Relaxed crystal structures

CaSiO3 (P21/c), relaxed in r2SCAN:
{"group": "P2_1/c", "cell": {"a": 7.075, "b": 7.32, "c": 15.417, "beta": 95.51}, "sites": [["Ca", "4e", 0.0289, 0.1246, 0.2527], ["Ca", "4e", 0.2601, 0.6266, 0.5998], ["Ca", "4e", 0.2632, 0.1218, 0.602], ["Si", "4e", 0.2306, 0.1584, 0.9075], ["Si", "4e", 0.2306, 0.5924, 0.9076], ["Si", "4e", 0.4434, 0.6238, 0.3015], ["O", "4e", 0.0346, 0.6392, 0.8494], ["O", "4e", 0.0358, 0.1124, 0.8479], ["O", "4e", 0.2337, 0.1223, 0.0092], ["O", "4e", 0.2369, 0.6278, 0.0099], ["O", "4e", 0.2725, 0.1242, 0.39], ["O", "4e", 0.2997, 0.6238, 0.2144], ["O", "4e", 0.3299, 0.1253, 0.201], ["O", "4e", 0.4063, 0.6967, 0.8644], ["O", "4e", 0.4076, 0.0556, 0.8642]]}

RaGeO3 (P212121), relaxed in r2SCAN:
{"group": "P2_12_12_1", "cell": {"a": 4.729, "b": 5.855, "c": 13.113}, "sites": [["Ra", "4a", 0.2269, 0.8142, 0.3594], ["Ge", "4a", 0.6753, 0.3033, 0.4255], ["O", "4a", 0.7995, 0.2139, 0.549], ["O", "4a", 0.7395, 0.591, 0.4095], ["O", "4a", 0.7427, 0.1123, 0.3287]]}

RaSiO3 (P-1), relaxed in r2SCAN:
{"group": "P-1", "cell": {"a": 7.331, "b": 10.315, "c": 7.289, "alpha": 69.9, "beta": 100.24, "gamma": 93.79}, "sites": [["Ra", "2i", 0.0064, 0.835, 0.3474], ["Ra", "2i", 0.2564, 0.4939, 0.7542], ["Ra", "2i", 0.419, 0.8411, 0.8996], ["Si", "2i", 0.1259, 0.2109, 0.1864], ["Si", "2i", 0.2345, 0.4791, 0.2686], ["Si", "2i", 0.4533, 0.2164, 0.5175], ["O", "2i", 0.1946, 0.2198, -0.0141], ["O", "2i", 0.9511, 0.112, 0.2392], ["O", "2i", 0.0861, 0.3665, 0.1958], ["O", "2i", 0.3623, 0.5531, 0.1052], ["O", "2i", 0.119, 0.5755, 0.3362], ["O", "2i", 0.3607, 0.3708, 0.4748], ["O", "2i", 0.6467, 0.2344, 0.4375], ["O", "2i", 0.4526, 0.1238, 0.7432], ["O", "2i", 0.3002, 0.15, 0.374]]}

RaSiO3 (Pnma), relaxed in r2SCAN:
{"group": "Pnma", "cell": {"a": 4.702, "b": 5.815, "c": 12.41}, "sites": [["Ra", "4c", 0.234, 0.25, 0.0961], ["Si", "4c", 0.3216, 0.25, 0.8262], ["O", "4c", 0.1655, 0.25, 0.7065], ["O", "8d", 0.2416, 0.5198, 0.3931]]}
